Relaxed crystal structures

Ba4Mn2As2Te3 (I4/mmm), relaxed in r2SCAN+rVV10:
{"group": "I4/mmm", "cell": {"a": 4.183, "c": 38.617}, "sites": [["Te", "2a", 0, 0, 0], ["Ba", "4e", 0, 0, 0.4454], ["Te", "4e", 0, 0, 0.1091], ["Ba", "4e", 0, 0, 0.336], ["As", "4e", 0, 0, 0.2121], ["Mn", "4d", 0, 0.5, 0.25]]}

Ba2Mn2Zn2As2Te3 (I-4m2), relaxed in r2SCAN+rVV10:
{"group": "I-4m2", "cell": {"a": 4.218, "c": 33.799}, "sites": [["Te", "2a", 0, 0, 0], ["Zn", "4f", 0, 0.5, 0.0456], ["Te", "4e", 0, 0, 0.4067], ["Ba", "4e", 0, 0, 0.1519], ["As", "4e", 0, 0, 0.2928], ["Mn", "2c", 0, 0.5, 0.25], ["Mn", "2d", 0, 0.5, 0.75]]}

Zn6Mn2As2Te5 (P42/nmc), relaxed in r2SCAN+rVV10:
{"group": "P4_2/nmc", "origin": 1, "cell": {"a": 4.24, "c": 42.218}, "sites": [["Te", "2a", 0, 0, 0], ["Zn", "4d", 0, 0.5, 0.0366], ["Te", "4c", 0, 0, 0.4269], ["Zn", "4d", 0, 0.5, 0.3903], ["Te", "4c", 0, 0, 0.1462], ["Zn", "4d", 0, 0.5, 0.1825], ["As", "4c", 0, 0, 0.2841], ["Mn", "4d", 0, 0.5, 0.2519]]}

Ba2Mn2Zn2As2Te3 (I-4m2), relaxed in HSE06:
{"group": "I-4m2", "cell": {"a": 4.268, "c": 34.185}, "sites": [["Te", "2a", 0, 0, 0], ["Zn", "4f", 0, 0.5, 0.0455], ["Te", "4e", 0, 0, 0.4067], ["Ba", "4e", 0, 0, 0.1511], ["As", "4e", 0, 0, 0.2939], ["Mn", "2c", 0, 0.5, 0.25], ["Mn", "2d", 0, 0.5, 0.75]]}

Ba3Mn4Zn4As4Te5 (P-4m2), relaxed in r2SCAN+rVV10:
{"group": "P-4m2", "cell": {"a": 4.212, "c": 29.731}, "sites": [["Te", "1a", 0, 0, 0], ["Zn", "2g", 0, 0.5, 0.0523], ["Te", "2f", 0.5, 0.5, 0.1045], ["Zn", "2g", 0, 0.5, 0.8434], ["Te", "2e", 0, 0, 0.2108], ["Ba", "2f", 0.5, 0.5, 0.2775], ["As", "2e", 0, 0, 0.3404], ["Mn", "2g", 0, 0.5, 0.389], ["Mn", "2g", 0, 0.5, 0.611], ["As", "2f", 0.5, 0.5, 0.4376], ["Ba", "1d", 0, 0, 0.5]]}

Ba2Mn2Be2As2Te3 (I-4m2), relaxed in r2SCAN+rVV10:
{"group": "I-4m2", "cell": {"a": 4.116, "c": 32.745}, "sites": [["Te", "2a", 0, 0, 0], ["Be", "4f", 0, 0.5, 0.0416], ["Te", "4e", 0, 0, 0.4153], ["Ba", "4e", 0, 0, 0.147], ["As", "4e", 0, 0, 0.2954], ["Mn", "2c", 0, 0.5, 0.25], ["Mn", "2d", 0, 0.5, 0.75]]}

Ba3Mn4Zn4As4Te5 (P-4m2), relaxed in r2SCAN:
{"group": "P-4m2", "cell": {"a": 4.237, "c": 29.922}, "sites": [["Te", "1a", 0, 0, 0], ["Zn", "2g", 0, 0.5, 0.0522], ["Te", "2f", 0.5, 0.5, 0.1043], ["Zn", "2g", 0, 0.5, 0.8438], ["Te", "2e", 0, 0, 0.2103], ["Ba", "2f", 0.5, 0.5, 0.2772], ["As", "2e", 0, 0, 0.3405], ["Mn", "2g", 0, 0.5, 0.3888], ["Mn", "2g", 0, 0.5, 0.6112], ["As", "2f", 0.5, 0.5, 0.4371], ["Ba", "1d", 0, 0, 0.5]]}

Ba3Mn4Zn4As4Te5 (I-4m2), relaxed in r2SCAN+rVV10:
{"group": "I-4m2", "cell": {"a": 4.259, "c": 60.348}, "sites": [["Te", "2a", 0, 0, 0], ["Zn", "4f", 0, 0.5, 0.0255], ["Te", "4e", 0, 0, 0.4491], ["Zn", "4f", 0, 0.5, 0.9236], ["Te", "4e", 0, 0, 0.1019], ["Ba", "4f", 0, 0.5, 0.1436], ["As", "4f", 0, 0.5, 0.8282], ["Mn", "4e", 0, 0, 0.1957], ["Mn", "4e", 0, 0, 0.3042], ["As", "4f", 0, 0.5, 0.2194], ["Ba", "2d", 0, 0.5, 0.75]]}

Ba3Mn4Zn4As4Te5 (P42/mmc), relaxed in r2SCAN+rVV10:
{"group": "P4_2/mmc", "cell": {"a": 4.212, "c": 59.463}, "sites": [["Ba", "2a", 0, 0, 0], ["As", "4h", 0.5, 0.5, 0.0312], ["Mn", "4i", 0, 0.5, 0.0555], ["Mn", "4i", 0, 0.5, 0.4445], ["As", "4g", 0, 0, 0.0798], ["Ba", "4h", 0.5, 0.5, 0.1113], ["Te", "4g", 0, 0, 0.1446], ["Zn", "4i", 0, 0.5, 0.3283], ["Te", "4h", 0.5, 0.5, 0.1978], ["Zn", "4i", 0, 0.5, 0.2238], ["Te", "2e", 0, 0, 0.25]]}
